Relaxed structures: Pca21 HfO2(100) on P-1 HfZrO4(001) [baddeleyite (001)]

1 cell of HfO2(100) on 1 of HfZrO4(001), with [010] along [100]; the film is strained by +3.1% and +2.1% in the plane and −1.5% along its normal. The learned potential PET-MAD placed the film on the substrate, for up to three pairs of terminations. DFT then relaxed up to 6 Å on each side of the interface, with the rest of the substrate held and the rest of the film rigid, and the same atoms of each slab alone.

The strained slab of Pca21 HfO2(100) alone (14 Hf and 28 O atoms), relaxed in r2SCAN+rVV10:
42
Lattice="5.1182 0 0 0.0125 5.1936 0 0 0 30.72" pbc="T T F"
O 4.951 3.139 6.558
O 2.344 0.631 6.775
Hf 3.713 4.4 7.444
Hf 1.084 1.909 7.633
O 4.791 0.604 8.399
O 2.294 3.373 8.39
O 4.748 3.336 9.165
O 1.917 1.127 9.48
Hf 0.598 4.877 10.12
Hf 3.238 2.426 10.293
O 2.265 4.078 10.965
O 4.643 1.038 11.264
O 4.663 3.667 11.672
O 2.272 1.584 12.092
Hf 3.303 4.961 12.632
Hf 0.576 2.364 12.96
O 1.603 4.185 13.499
O 4.308 1.066 13.993
O 4.314 3.664 14.169
O 1.596 1.588 14.666
Hf 0.583 4.96 15.203
Hf 3.297 2.364 15.532
O 2.28 4.183 16.07
O 4.677 1.065 16.566
O 4.685 3.661 16.741
O 2.272 1.584 17.235
Hf 3.303 4.961 17.775
Hf 0.576 2.364 18.104
O 1.603 4.185 18.642
O 4.321 1.075 19.076
O 4.347 3.644 19.459
O 1.625 1.524 19.789
Hf 0.64 4.996 20.376
Hf 3.28 2.304 20.71
O 2.105 3.952 21.292
O 4.508 0.905 21.603
O 4.438 3.435 22.268
O 2.027 1.227 22.38
Hf 3.134 4.844 23.085
Hf 0.512 2.161 23.276
O 1.804 3.614 23.975
O 4.408 0.859 24.163

The interface (22 Hf, 60 O and 8 Zr atoms), relaxed in r2SCAN+rVV10:
90
Lattice="5.1182 0 0 0.0125 5.1936 0 0 0 51.84" pbc="T T F"
O 3.239 4.133 6.717
O 0.469 1.612 7.038
Hf 2.005 2.866 7.641
Zr 4.379 0.219 7.846
O 0.769 4.178 8.382
O 2.803 1.336 8.777
O 3.156 3.843 9.3
O 5.11 0.973 9.817
Zr 1.675 5.004 10.21
Hf 3.931 2.415 10.593
O 0.477 3.546 10.957
O 2.356 1.329 11.544
O 2.816 3.974 11.861
O 4.668 1.769 12.532
Hf 1.277 2.839 12.809
Zr 3.487 0.25 13.237
O 0.108 4.355 13.512
O 1.907 1.379 14.224
O 2.418 3.871 14.44
O 4.216 0.894 15.152
Zr 0.838 4.999 15.428
Hf 3.048 2.41 15.856
O 4.775 3.48 16.133
O 1.483 1.296 16.836
O 1.979 3.943 17.052
O 3.805 1.758 17.756
Hf 0.415 2.828 18.033
Zr 2.624 0.239 18.461
O 4.364 4.344 18.736
O 1.045 1.368 19.448
O 1.555 3.859 19.664
O 3.354 0.883 20.376
Zr 5.094 4.988 20.652
Hf 2.185 2.399 21.079
O 3.913 3.469 21.357
O 0.625 1.28 22.055
O 1.123 3.932 22.255
O 2.924 1.785 23.027
Hf 4.67 2.822 23.267
Zr 1.788 0.202 23.666
O 3.535 4.346 24.005
O 0.238 1.354 24.676
O 0.73 3.867 24.803
O 2.496 0.743 25.636
Zr 4.267 5.021 25.996
Hf 1.536 2.512 26.072
O 3.488 3.025 26.41
O 0.369 1.422 27.389
O 0.792 3.987 27.389
O 3.363 4.854 27.948
Hf 4.298 3.02 28.448
Hf 1.551 0.261 28.752
O 2.848 1.855 29.255
O 0.042 4.405 29.837
O 0.261 1.847 29.981
O 2.522 4.535 30.401
Hf 3.91 0.763 30.979
Hf 1.159 3.314 31.342
O 2.277 1.623 31.908
O 4.892 4.671 32.359
O 4.93 2.068 32.552
O 2.206 4.146 33.038
Hf 1.174 0.769 33.577
Hf 3.902 3.367 33.906
O 2.875 1.546 34.444
O 0.17 4.665 34.939
O 0.164 2.067 35.115
O 2.882 4.142 35.612
Hf 3.895 0.77 36.148
Hf 1.18 3.366 36.477
O 2.197 1.548 37.015
O 4.919 4.666 37.511
O 4.911 2.07 37.686
O 2.206 4.146 38.181
Hf 1.174 0.769 38.721
Hf 3.902 3.367 39.049
O 2.875 1.546 39.587
O 0.157 4.655 40.021
O 0.131 2.087 40.405
O 2.852 4.207 40.735
Hf 3.837 0.735 41.321
Hf 1.197 3.427 41.656
O 2.372 1.778 42.237
O 5.088 4.825 42.549
O 0.04 2.295 43.214
O 2.451 4.503 43.325
Hf 1.344 0.887 44.031
Hf 3.965 3.57 44.222
O 2.673 2.116 44.92
O 0.07 4.871 45.109
